Relaxed structures: amorphous As34S66

A learned potential made each cell by melting and quenching, and DFT then relaxed it at 0 K.

A cell of the glass, with its volume free (As34S66), relaxed in r2SCAN+rVV10:
100
Lattice="13.8722 0 0 0 13.8722 0 0 0 13.8722" pbc="T T T"
S 4.905 2.796 0.199
As 6.213 12.868 0.217
As 5.103 9.915 0.313
As 13.744 11.536 0.257
S 1.517 3.68 0.472
S 4.123 11.966 0.516
S 12.129 0.703 1
S 6.508 3.687 0.969
As 10.649 9.976 0.983
S 2.008 1.893 1.333
S 11.424 7.814 1.303
S 1.954 8.743 1.266
S 12.314 11.163 1.982
S 4.707 6.695 2.055
S 9.405 2.682 2.47
S 5.708 10.018 2.518
S 12.982 0.246 2.787
As 6.526 7.936 2.752
S 9.287 9.946 2.786
As 3.19 8.034 3.049
As 0.563 1.949 3.1
S 9.89 4.56 3.2
S 9.646 13.439 3.214
S 11.974 7.872 3.252
S 13.642 3.802 3.413
As 3.911 0.952 3.52
S 4.623 3.08 3.882
S 1.842 6.455 4.044
As 9.875 8.074 4.07
As 6.786 13.461 4.127
As 9.71 1.453 4.44
S 1.905 0.942 4.647
S 0.887 9.563 4.899
S 5.989 8.212 4.954
As 9.744 11.95 4.994
S 9.444 4.565 5.175
S 4.773 13.557 5.203
S 7.598 1.392 5.258
As 7.113 4.9 5.308
S 7.506 11.753 5.427
S 12.994 12.142 5.43
As 3.151 3.687 5.525
S 7.321 7.079 5.987
As 1.762 7.733 5.958
S 10.513 9.138 5.972
S 12.737 1.433 6.266
S 4.281 5.511 6.359
As 13.694 10.38 6.693
S 13.579 7.166 6.772
S 10.013 13.358 6.824
S 0.22 4.144 6.908
As 12.245 13.31 7.203
S 3.925 2.443 7.289
S 7.263 4.069 7.374
As 0.449 2.043 7.797
As 9.57 8.187 7.822
S 1.729 11.099 7.757
As 5.049 4.247 8.093
S 7.754 9.523 8.218
As 0.145 5.757 8.509
As 11.322 3.529 8.605
As 6.61 13.53 8.566
S 4.717 9.502 8.997
S 11.091 9.464 8.969
S 11.801 5.698 9.117
As 6.327 7.975 9.223
S 4.396 13.671 9.198
S 7.252 1.642 9.561
S 12.969 2.255 9.6
S 0.877 11.184 9.635
As 2.915 8.29 9.86
As 9.389 1.129 10.017
S 7.49 12.227 10.029
S 3.82 6.359 10.213
S 1.096 13.154 10.248
S 9.912 3.327 10.373
As 9.742 9.953 10.708
As 4.546 12.497 11.091
S 3.087 3.09 11.209
S 6.263 4.261 11.383
As 11.281 11.847 11.379
As 8.66 6.831 11.453
S 6.844 8.198 11.469
S 13.463 4.383 11.737
S 2.374 13.092 11.826
S 2.899 9.305 11.983
S 10.33 8.248 12.104
S 5.779 0.197 12.242
S 9.781 0.823 12.312
As 1.09 2.751 12.327
S 0.366 7.481 12.372
As 4.286 4.463 12.53
S 12.644 10.424 12.487
S 9.654 12.714 12.758
As 7.859 3.867 12.946
S 13.356 5.83 13.181
S 6.904 10.896 13.166
As 2.462 7.508 13.268
S 13.302 13.726 13.433
S 8.537 5.967 13.536

A cell of the glass, with its volume free (As34S66), relaxed in r2SCAN+rVV10:
100
Lattice="13.7923 0 0 0 13.7923 0 0 0 13.7923" pbc="T T T"
S 4.822 3.762 0.133
As 9.961 5.025 0.33
As 0.902 1.026 0.481
S 11.114 3.014 0.547
S 8.138 3.723 0.454
S 3.172 0.888 0.645
S 0.486 3.497 0.64
S 12.94 10.285 0.927
S 9.058 0.372 0.992
S 0.4 6.931 1.109
S 2.33 6.302 1.16
S 6.697 11.721 1.157
S 12.58 3.433 1.864
As 10.072 12.35 1.904
S 4.718 9.059 1.978
As 2.177 4.281 2.139
S 10.211 8.251 2.057
As 4.663 11.381 2.078
As 7.955 8.57 2.217
As 7.303 13.668 2.309
S 1.461 12.079 2.439
S 12.026 13.292 2.411
S 3.846 0.687 2.521
S 5.789 5.912 2.471
S 7.784 6.386 2.832
As 13.165 11.331 2.928
As 13.198 6.492 3.134
S 3.272 8.782 3.365
S 10.677 9.592 3.523
S 1.351 1.569 3.727
S 5.31 4.494 3.844
S 8.8 12.793 3.799
S 0.894 4.92 3.86
As 10.241 1.815 4.349
S 5.271 11.396 4.34
As 2.015 13.25 4.286
S 8.059 2.417 4.608
S 13.734 8.164 4.581
S 10.883 4.009 4.814
As 13.33 1.362 5.12
As 11.536 8.373 5.266
As 4.198 9.655 5.289
As 4.009 5.64 5.375
As 8.75 4.39 5.527
S 0.014 12.989 5.467
S 7.884 9.676 5.845
S 2.119 10.591 5.782
S 3.252 3.721 6.269
S 11.69 10.34 6.317
S 10.669 0.883 6.386
S 5.58 0.975 6.425
As 7.471 11.772 6.678
S 5.623 6.253 6.858
S 0.498 2.069 6.997
S 13.442 5.397 7.181
As 4.148 12.851 7.274
S 8.669 8.586 7.373
As 4.965 2.768 7.486
S 2.455 7.403 7.634
As 8.886 1.501 7.658
S 8.892 3.778 7.713
S 2.33 11.232 7.664
As 12.766 3.373 8.045
S 5.697 11.418 8.108
As 10.341 9.901 8.167
S 9.106 11.77 8.247
As 4.227 6.298 8.647
S 3.191 1.903 8.765
As 0.896 6.278 8.838
S 13.257 8.074 9.165
S 3.751 0.059 9.304
S 10.137 1.298 9.527
S 13.345 13.755 9.547
S 11.602 6.948 9.594
S 5.391 7.967 9.57
S 6.724 0.916 9.916
S 0.192 3.364 9.946
As 11.941 12.216 10.577
As 13.069 1.534 11.123
As 8.638 1.11 11.227
S 6.507 3.979 11.205
S 9.551 8.782 11.277
As 2.883 10.341 11.373
S 13.505 10.682 11.416
S 2.402 8.077 11.466
As 6.225 13.104 11.464
S 8.418 12.656 11.644
As 4.632 7.733 11.726
As 11.225 7.273 11.827
S 9.949 5.385 11.874
As 4.977 2.488 12.013
S 1.357 1.128 12.085
S 5.026 9.906 12.18
S 11.487 13.251 12.433
S 8.854 9.672 12.944
S 6.167 0.917 13.153
As 6.549 5.03 13.224
As 0.164 11.772 13.321
S 2.33 10.927 13.439
S 7.557 8.251 13.763

A cell of the glass, with its volume free (As34S66), relaxed in r2SCAN+rVV10:
100
Lattice="13.8726 0 0 0 13.8726 0 0 0 13.8726" pbc="T T T"
S 10.932 0.398 0.015
S 6.352 4.656 0.056
S 2.28 7.271 0.073
S 5.069 11.492 0.134
As 4.145 13.57 0.486
S 13.09 8.938 0.639
As 9.085 13.253 0.844
S 6.021 0.858 0.934
S 13.463 5.648 0.897
As 13.035 11.092 1.032
S 9.424 7.129 1.108
As 7.815 8.862 1.084
S 1.239 12.133 1.084
S 3.437 3.083 1.323
As 8.066 3.866 1.285
As 4.634 5.03 1.491
As 0.739 7.464 1.679
S 0.212 13.714 1.8
S 6.032 7.831 2.021
S 9.946 11.551 2.156
S 8.824 5.762 2.458
S 2.86 9.627 2.497
S 8.979 0.674 2.771
S 2.22 3.836 2.759
S 3.747 13.393 2.762
As 5.85 0.358 3.164
S 6.623 12.119 3.281
S 5.536 4.45 3.545
S 13.142 11.08 3.452
S 13.41 13.079 3.742
As 8.809 12.543 3.892
As 12 5.532 3.953
S 11.625 7.739 3.992
As 3.198 7.888 3.991
As 6.725 7.612 4.194
S 8.141 9.392 4.169
As 1.729 10.712 4.155
As 3.57 4.24 4.633
S 0.248 5.533 4.783
As 2.257 0.929 5.207
S 0.149 3.543 5.204
S 4.902 8.621 5.244
S 1.644 8.858 5.384
S 4.033 2.254 5.674
S 7.843 1.1 5.808
As 9.992 1.733 5.904
S 11.017 4.974 6.014
S 3.328 12.991 6.108
S 10.744 10.181 6.16
As 11.433 7.995 6.279
As 8.607 9.499 6.414
S 10.937 13.638 6.536
S 9.29 7.343 6.609
S 0.174 11.499 6.652
As 12.501 3.559 6.958
S 0.889 0.99 7.085
S 6.421 4.116 7.454
As 1.742 12.86 7.742
S 9.526 12.852 7.811
As 8.055 0.752 8.107
S 9.632 2.399 8.086
As 4.997 5.771 8.088
S 13.358 10.225 8.183
S 13.434 5.089 8.314
As 8.092 5.174 8.599
As 2.714 8.785 8.738
S 4.095 10.586 8.676
S 6.716 7.055 8.783
As 1.335 3.791 8.919
S 0.896 9.965 9.595
S 3.333 1.311 9.742
S 2.33 5.555 10.005
S 8.524 10.217 10.038
S 4.268 4.919 10.1
S 9.531 8.447 10.091
S 6.266 12.458 10.067
S 5.119 1.886 10.521
S 0.206 2.705 10.583
S 7.654 4.092 10.55
S 11.86 12.869 10.736
S 10.714 5.465 10.82
S 3.356 8.34 10.83
As 4.926 10.061 10.772
S 8.908 0.078 10.866
S 1.298 13.182 10.988
As 11.35 9.155 11.208
S 13.777 6.747 11.436
As 1.885 1.469 11.506
As 10.883 0.889 11.647
As 5.67 13.814 11.619
As 8.759 5.47 11.988
S 13.459 12.683 11.989
S 7.685 0.94 12.268
As 11.719 6.891 12.291
As 8.16 10.646 12.25
S 3.727 10.729 12.663
S 7.051 8.692 12.832
As 1.056 5.544 13.017
S 10.224 10.059 13.019
S 9.518 3.864 13.462

A cell of the glass, with its volume free (As34S66), relaxed in r2SCAN+rVV10:
100
Lattice="13.7892 0 0 0 13.7892 0 0 0 13.7892" pbc="T T T"
S 10.184 10.599 0.063
As 2.204 2.748 0.38
S 8.36 0.829 0.515
S 9.001 7.379 0.497
S 0.58 8.225 0.515
As 10.733 3.104 0.652
S 12.988 2.911 0.803
As 6.907 6.514 0.884
S 3.206 6.11 1
As 8.485 9.509 1.086
S 2.052 11.395 1.116
S 4.359 2.734 1.194
S 11.682 13.541 1.156
As 2.98 13.425 1.524
As 6.591 0.271 1.785
As 10.058 1.091 2.002
As 10.707 11.685 1.995
S 12.012 5.814 2.12
As 3.784 10.218 2.065
As 1.552 7.15 2.226
S 7.361 4.76 2.305
S 12.494 10.415 2.451
S 6.183 7.783 2.62
As 13.411 4.106 2.677
S 7.209 12.078 2.721
S 3.777 3.487 3.003
S 1.629 0.276 3.304
S 2.597 8.775 3.374
S 7.069 1.379 3.751
As 5.985 5.789 3.802
As 10.659 5.712 3.933
S 10.211 7.941 3.908
S 4.116 11.623 3.851
S 12.124 2.732 3.982
As 1.95 12.048 4.424
As 8.075 13.264 4.5
As 3.936 1.82 4.647
As 12.719 11.076 4.614
S 7.401 9.584 5.249
S 13.319 8.997 5.318
S 12.303 5.766 5.534
S 7.472 6.171 5.484
S 10.557 10.801 5.462
S 2.062 2.441 5.783
As 11.105 8.624 5.858
As 5.381 8.909 5.949
S 5.186 3.173 6.025
S 2.602 5.733 5.975
As 12.292 3.575 6.121
S 6.587 12.905 6.176
S 11.492 0.476 6.402
S 2.734 12.555 6.476
As 9.417 1.427 6.607
S 10.081 3.604 6.672
S 6.042 6.776 6.795
As 3.282 3.836 7.108
As 7.489 10.983 7.089
As 2.147 7.266 7.573
S 13.414 11.72 7.601
As 1.058 13.467 7.74
S 5.501 10.203 7.821
As 11.446 12.745 8.138
S 0.058 6.626 8.287
As 8.683 7.352 8.377
S 9.037 1.046 8.832
S 0.814 3.492 9.101
S 8.3 5.242 9.161
S 10.773 7.781 9.233
As 6.847 0.573 9.255
S 3.055 6.34 9.439
S 2.248 12.988 9.653
S 12.233 0.331 9.764
S 3.139 1.038 9.786
As 6.15 5.244 9.768
S 1.044 9.896 9.981
S 7.374 12.193 9.951
As 0.973 5.561 10.066
S 5.838 7.532 10.1
S 7.699 8.329 10.182
S 11.192 10.803 10.377
S 11.474 4.439 10.452
As 1.384 2.105 10.824
S 5.705 11.572 11.014
S 9.9 3.451 11.287
S 10.596 7.497 11.259
S 7.023 1.238 11.43
As 13.027 10.004 11.464
As 11.472 12.773 11.507
S 2.265 9.877 11.62
S 5.534 2.623 11.697
S 11.974 6.004 11.661
S 6.361 4.48 11.927
S 2.467 3.666 12.078
As 1.817 7.777 12.418
S 13.41 12.009 12.422
S 10.75 2.007 12.46
S 6.088 11.45 13.01
S 6.879 9.53 13.217
S 3.804 7.535 13.464
S 1.881 0.579 13.555

A cell of the glass, with its volume free (As34S66), relaxed in r2SCAN+rVV10:
100
Lattice="14.0181 0 0 0 14.0181 0 0 0 14.0181" pbc="T T T"
S 13.863 8.224 0.117
As 9.086 12.672 0.186
S 13.675 4.911 0.451
S 12.048 13.208 0.52
As 7.654 6.141 0.653
S 2.776 6.31 0.749
S 4.329 1.522 1.004
As 5.71 11.658 0.967
As 2.401 0.353 1.108
S 5.864 4.864 1.057
As 0.316 10.133 1.275
S 6.807 9.612 1.406
As 0.652 6.663 1.55
S 7.288 13.161 1.455
S 0.786 3.667 1.725
S 10.555 13.017 1.895
S 8.681 9.972 2.069
S 13.695 2.113 2.327
S 8.989 3.376 2.278
S 9.169 5.4 2.268
S 2.065 9.279 2.48
S 12.647 9.955 2.802
As 4.485 2.629 3.032
S 4.745 12.008 3.005
As 12.807 12.086 3.596
S 6.33 1.463 3.746
As 4.947 9.847 3.752
S 12.313 6.197 3.862
S 12.568 2.658 4.003
As 8.382 11.16 4.07
S 0.993 12.13 4.142
As 7.821 3.109 4.23
S 2.902 1.551 4.258
As 1.354 9.928 4.56
As 13.607 4.553 4.753
S 5.889 5.654 4.949
As 10.553 5.243 5.012
S 9.348 1.689 5.121
S 4.542 7.165 5.143
S 6.856 9.82 5.074
S 10.216 10.185 5.113
S 3.391 10.057 5.516
S 11.488 11.719 5.517
As 4.174 1.294 6.158
S 4.257 13.039 6.176
S 9.598 6.876 6.263
S 12.109 4.427 6.476
S 8.157 13.117 6.816
S 3.321 4.376 6.89
As 5.605 4.462 6.899
S 12.633 8.325 6.896
As 8.328 1.349 7.129
As 4.387 7.643 7.434
S 0.954 12.245 7.501
S 2.57 1.246 7.741
S 0.602 5.711 7.924
As 11.036 7.109 8.002
As 3.043 13.066 8.099
S 6.004 6.277 8.167
As 0.421 7.956 8.193
S 5.428 9.544 8.26
S 10.194 1.074 8.381
As 7.096 12.385 8.651
As 10.869 3.201 8.775
As 2.655 5.431 8.831
S 13.028 2.523 8.904
S 9.771 8.794 8.932
S 5.834 0.258 9.066
As 13.959 12.694 9.442
S 4.044 9.663 9.769
S 4.835 3.208 9.984
S 6.83 3.52 10.016
As 12.616 9.921 10.105
S 13.391 7.789 10.216
S 8.631 12.741 10.304
S 1.895 3.942 10.384
S 1.407 0.107 10.484
S 0.496 10.909 10.807
S 10.856 3.634 11.048
As 10.024 8.157 11.117
As 12.885 2.637 11.163
As 5.926 0.55 11.277
S 7.651 2.125 11.33
S 12.081 0.509 11.568
S 4.36 6.134 11.703
As 5.242 9.716 11.747
S 7.164 12.685 11.707
As 3.678 3.981 11.843
S 6.73 7.975 11.845
S 11.379 9.792 11.997
S 8.341 9.259 12.14
As 0.85 13.424 12.591
As 2.549 7.11 12.665
S 8.146 4.609 13.063
S 3.551 9.154 13.09
S 1.119 1.444 13.533
S 6.45 3.481 13.535
S 9.235 0.876 13.609
As 11.444 1.227 13.616
S 2.869 12.781 13.56

A cell of the glass, with its volume free (As34S66), relaxed in r2SCAN+rVV10:
100
Lattice="13.8739 0 0 0 13.8739 0 0 0 13.8739" pbc="T T T"
S 1.042 8.371 0.132
As 4.754 7.134 0.222
S 12.668 0.567 0.441
S 1.559 11.718 0.484
S 6.828 7.81 0.733
As 11.754 2.634 0.773
As 5.205 3.721 0.901
S 8.042 10.99 0.854
S 8.23 0.579 1.182
S 13.444 4.046 1.237
S 4.845 10.681 1.202
S 7.439 3.942 1.286
As 11.407 7.541 1.314
S 12.427 10.648 1.273
S 1.866 1.478 1.734
As 0.71 10.036 1.711
S 10.36 5.579 1.823
S 2.567 5.48 2.001
As 0.12 0.104 2.193
As 3.629 0.067 2.158
S 4.408 6.394 2.34
As 6.555 11.501 2.468
S 9.99 8.709 2.636
As 7.748 2.19 2.696
S 13.079 7.095 2.843
As 12.223 4.984 3
S 10.108 12.076 3.247
As 11.488 10.244 3.311
S 9.816 2.759 3.489
S 4.529 1.535 3.606
S 12.907 1.432 3.745
S 7.067 9.656 3.752
S 3.083 12.278 3.766
As 1.553 5.446 4.027
S 0.655 1.985 4.878
S 1.789 7.608 4.906
As 5.591 13.863 4.922
S 3.188 4.443 5.182
S 10.213 6.498 5.217
S 5.901 9.865 5.361
As 9.607 12.641 5.358
As 8.97 3.294 5.539
S 8.437 5.539 5.457
S 3.594 13.02 5.598
S 3.621 7.636 5.783
S 11.687 12.447 6.235
S 13.027 9.272 6.543
S 8.843 10.811 6.539
S 10.952 3.474 6.553
S 6.874 11.24 6.653
As 6.056 1.667 6.766
S 13.215 5.728 6.797
As 13.636 1.535 6.905
As 3.21 5.765 7.053
As 11.003 5.705 7.183
S 5.331 5.141 7.374
S 0.66 13.362 7.513
As 0.159 7.627 7.74
S 4.124 1.429 7.825
S 7.402 0.217 7.948
S 1.141 2.943 7.991
S 11.084 13.302 8.049
S 7.225 7.662 8.186
As 11.879 9.879 8.415
As 4.591 9.339 8.496
S 2.534 10.284 8.457
As 8.408 1.971 8.937
As 13.063 13.261 9.223
As 5.862 6.176 9.352
As 9.09 7.587 9.402
S 12.518 7.932 9.441
As 3.487 12.107 9.463
S 4.034 7.481 9.715
S 13.368 11.082 9.68
As 13.694 3.02 9.847
As 4.655 1.838 10.043
S 6.651 2.946 10.042
S 8.966 5.321 10.012
S 3.628 3.842 10.148
S 5.236 10.817 10.138
S 9.618 0.859 10.516
S 0.638 4.942 10.772
As 8.579 12.743 10.792
S 8.063 8.556 11.159
S 1.083 1.749 11.269
S 2.305 12.437 11.381
S 10.798 10.321 11.682
As 2.146 3.646 11.896
S 9.263 5.239 12.019
S 6.827 13.396 12.081
S 11.312 4.98 12.215
S 0.776 9.294 12.212
S 11.661 2.989 12.349
S 10.191 12.156 12.338
S 9.621 8.836 12.479
As 2.6 10.583 12.629
S 5.201 5.161 13.03
As 7.412 1.505 13.07
S 5.191 1.798 13.494
As 6.422 9.871 13.65
